Relaxed surfaces of RaPd2Ga2 (C2/c)

Miller indices refer to the conventional cell with roughly a = 12.3 Å, b = 4.7 Å, c = 9.3 Å, beta = 116.9°. A slab's termination, or an adsorbate's site, needn't be the most stable one. Unless it was free, the lattice is the bulk crystal's, which may come from another functional.

A (100) slab with Ra2 beyond the crystal's formula (Ga8Pd8Ra6), relaxed in r2SCAN:
22
Lattice="4.66 0 0 0 9.2098 0 0 0 27.1681" pbc="T T F"
Ra 4.644 4.594 8.222
Ra 0.016 9.199 8.222
Ga 1.958 2.334 9.914
Ga 2.702 6.938 9.914
Pd 4.23 1.864 10.801
Pd 2.759 4.553 10.8
Pd 0.43 6.469 10.801
Pd 1.901 9.158 10.8
Ga 0.385 4.083 11.695
Ga 4.275 8.688 11.695
Ra 2.33 1.812 13.584
Ra 2.33 6.417 13.584
Ga 0.385 4.145 15.473
Ga 4.275 8.75 15.473
Pd 0.43 1.76 16.367
Pd 2.759 3.675 16.368
Pd 4.23 6.365 16.367
Pd 1.901 8.28 16.368
Ga 2.702 1.29 17.254
Ga 1.958 5.895 17.254
Ra 4.644 3.635 18.946
Ra 0.016 8.24 18.946

A (100) slab with Ga2Ra4 beyond the crystal's formula (Ga18Pd16Ra12), relaxed in r2SCAN:
46
Lattice="9.2098 0 0 0 9.3201 0 0 0 31.1315" pbc="T T F"
Ga 5.952 6.931 9.385
Ra 3.54 4.58 10.148
Ra 8.257 4.548 10.161
Ra 3.563 9.273 10.18
Ra 8.229 9.298 10.183
Ga 1.335 1.961 11.916
Ga 5.927 2.684 11.926
Ga 1.324 6.61 11.923
Ga 5.919 7.383 11.897
Pd 5.465 5.078 12.748
Pd 5.485 0.419 12.833
Pd 8.152 1.903 12.81
Pd 3.549 2.749 12.827
Pd 0.869 4.236 12.841
Pd 8.157 6.585 12.796
Pd 3.537 7.407 12.811
Pd 0.878 8.899 12.816
Ga 3.101 0.37 13.722
Ga 7.685 4.302 13.685
Ga 3.111 5.036 13.715
Ga 7.707 8.946 13.735
Ra 0.831 2.33 15.566
Ra 5.436 2.33 15.566
Ra 0.831 6.99 15.566
Ra 5.436 6.99 15.566
Ga 3.187 0.358 17.446
Ga 7.771 4.29 17.41
Ga 3.164 5.034 17.396
Ga 7.76 8.945 17.416
Pd 0.792 0.424 18.291
Pd 7.323 1.911 18.304
Pd 2.719 2.757 18.321
Pd 5.386 4.241 18.299
Pd 0.784 5.081 18.316
Pd 7.334 6.573 18.321
Pd 2.715 7.395 18.335
Pd 5.406 8.902 18.383
Ga 4.944 1.976 19.205
Ga 0.326 2.699 19.215
Ga 4.953 6.598 19.235
Ga 0.337 7.37 19.208
Ra 2.642 4.682 20.949
Ra 2.614 0.112 20.971
Ra 7.331 0.08 20.984
Ra 7.309 4.707 20.951
Ga 4.919 7.049 21.746

A (100) slab with Ga2Ra5 beyond the crystal's formula (Ga16Pd14Ra12), relaxed in r2SCAN:
42
Lattice="9.2098 0 0 0 9.3201 0 0 0 27.1681" pbc="T T F"
Ra 9.175 0.008 8.276
Ra 4.535 4.681 8.299
Ra 9.121 4.728 8.281
Ra 4.66 9.237 8.325
Ga 2.206 2.641 9.856
Ga 2.341 7.283 9.908
Ga 6.809 1.989 9.957
Ga 6.901 6.792 10.041
Pd 1.845 0.374 10.802
Pd 4.43 1.957 10.827
Pd 9.036 2.664 10.811
Pd 6.449 4.29 10.844
Pd 1.865 4.98 10.824
Pd 9.204 7.361 10.846
Pd 4.561 6.579 10.858
Ga 8.662 0.278 11.728
Ga 8.7 4.996 11.743
Ga 4.11 8.957 11.693
Ga 4.1 4.331 11.823
Ra 1.812 2.33 13.584
Ra 6.417 2.33 13.584
Ra 1.812 6.99 13.584
Ra 6.417 6.99 13.584
Ga 8.734 0.329 15.345
Ga 4.171 4.382 15.44
Ga 4.133 8.984 15.426
Ga 8.723 5.023 15.475
Pd 6.384 0.37 16.324
Pd 8.403 2.703 16.341
Pd 3.63 6.619 16.322
Pd 8.272 7.401 16.31
Pd 1.759 9 16.344
Pd 3.798 1.996 16.357
Pd 1.779 4.287 16.366
Ga 5.933 7.188 17.127
Ga 6.024 2.671 17.211
Ga 1.418 2.019 17.313
Ga 1.283 6.697 17.26
Ra 8.174 4.743 18.843
Ra 3.658 4.652 18.892
Ra 3.713 9.252 18.887
Ra 8.298 9.299 18.869
